Relaxed surfaces of CuAsAg2S4 (I-42m)

Miller indices refer to the conventional cell with roughly a = 5.4 Å, c = 11.4 Å. A slab's termination, or an adsorbate's site, needn't be the most stable one. Unless it was free, the lattice is the bulk crystal's, which may come from another functional.

A (102) slab (12 Ag, 6 As, 6 Cu and 24 S atoms), relaxed in r2SCAN+rVV10:
48
Lattice="5.2636 0 0 0 15.8927 0 0 0 24.5792" pbc="T T F"
S 4.566 1.988 6.938
S 4.138 9.753 7.101
As 0.179 7.953 7.313
S 3.833 6.392 7.519
S 3.813 14.102 7.603
Ag 4.814 4.203 7.697
Cu 4.962 0.119 7.901
Ag 4.912 11.852 7.962
Ag 3.048 2.157 8.866
Ag 2.726 10.144 9.105
S 1.448 0.193 9.269
S 1.257 8.131 9.34
Cu 2.593 6.307 9.411
As 2.642 14.189 9.442
S 1.354 4.355 9.452
S 1.43 12.333 9.611
S 3.859 2.712 11.25
As 0.006 4.447 11.248
S 3.982 6.277 11.219
S 3.974 14.311 11.234
Ag 5.212 0.619 11.266
Ag 5.105 8.502 11.336
Cu 0.002 12.42 11.4
S 3.839 10.622 11.46
S 1.207 4.5 13.119
Cu 2.634 2.703 13.179
Ag 2.473 6.62 13.244
S 1.342 0.811 13.345
As 2.638 10.675 13.332
S 1.227 12.411 13.329
Ag 2.581 14.503 13.313
S 1.35 8.846 13.36
S 4.062 2.79 14.968
As 0.011 0.933 15.137
S 3.986 10.768 15.127
S 3.889 6.992 15.239
Cu 5.225 8.816 15.168
S 4.079 14.929 15.31
Ag 0.094 4.979 15.474
Ag 0.417 12.966 15.713
Ag 2.28 3.27 16.617
Cu 2.33 15.004 16.679
Ag 2.182 10.92 16.883
S 1.181 1.021 16.977
S 1.202 8.73 17.06
As 2.811 7.169 17.266
S 1.506 5.37 17.478
S 1.934 13.135 17.641
